Relaxed crystal structures

Al2TeS2 (Imm2), relaxed in r2SCAN+rVV10:
{"group": "Imm2", "cell": {"a": 3.77, "b": 12.146, "c": 5.362}, "sites": [["Al", "4d", 0, 0.3333, 0], ["S", "4d", 0, 0.1791, 0.2511], ["Te", "2b", 0, 0.5, 0.2801]]}
